Relaxed point defects in CdY2Se4 (Fd-3m)

Each is one defect in a periodic cell, named by the atoms that it adds and removes. Nearby atoms may have rearranged, and its site needn't be the most stable one. Unless it was free, the lattice is the bulk crystal's, which may come from another functional.

One Se vacancy (Cd10Se39Y20), relaxed in r2SCAN+rVV10:
69
Lattice="-11.6807 0 0 17.5211 11.6807 5.8404 -17.5211 5.8404 -11.6807" pbc="T T T"
Se -20.555 5.893 -11.63
Cd -15.25 8.072 -9.441
Y -20.368 5.811 -8.791
Se -23.282 5.915 -8.829
Se -20.496 8.684 -8.83
Y -11.573 8.725 -8.795
Se -17.553 5.806 -8.723
Se -11.813 11.548 -8.723
Cd -13.112 4.351 -7.302
Cd -7.322 10.251 -7.274
Se -11.81 8.807 -5.976
Se -14.567 11.547 -5.975
Se -17.602 2.97 -5.928
Y -17.538 5.815 -5.92
Se -8.706 5.751 -5.938
Y -11.703 11.671 -5.858
Se -5.928 14.65 -5.934
Se -14.672 5.921 -5.807
Se -5.757 8.682 -5.81
Se -8.865 11.783 -5.79
Se -11.636 14.501 -5.791
Y -8.781 14.685 -5.829
Y -14.623 8.731 -5.748
Cd -10.257 7.258 -4.423
Cd -4.405 13.121 -4.402
Se -8.827 2.849 -3.006
Se -5.788 5.894 -3.04
Se -3.01 8.676 -2.985
Se 0.042 11.766 -3.02
Se 2.849 14.517 -2.985
Se -14.534 2.964 -2.861
Se -11.778 5.759 -2.867
Y -2.947 5.797 -2.934
Y -5.882 8.733 -2.942
Se -8.725 8.818 -2.896
Se -5.93 11.583 -2.866
Y -8.786 11.681 -2.942
Se -2.861 14.647 -2.873
Y -0.001 14.664 -2.937
Y -11.671 2.903 -2.849
Cd -7.283 4.363 -1.478
Cd -1.457 10.249 -1.448
Se -2.878 5.751 -0.086
Se -5.947 8.806 -0.101
Se 2.974 11.58 -0.092
Y -2.844 2.89 -0.017
Se -0.03 2.966 -0.025
Y -0.026 5.769 -0.02
Se 0.04 8.647 0.05
Y 2.879 8.743 -0.047
Y 5.831 11.667 -0.008
Y -2.934 14.575 -0.012
Se -5.758 2.847 0.079
Se 2.841 5.874 0.076
Se -3.006 11.729 0.104
Se 5.9 14.511 0.103
Cd -4.408 7.286 1.439
Cd 1.443 13.118 1.445
Se 0.08 5.879 2.841
Se 2.827 8.701 2.825
Se 5.896 11.734 2.83
Y 2.895 5.942 2.89
Y -0.053 8.751 2.896
Se 8.789 8.818 2.993
Se 11.598 11.588 2.979
Y 8.744 11.687 2.998
Cd 4.383 10.244 4.397
Se 8.811 11.663 5.824
Y 11.621 11.668 5.833
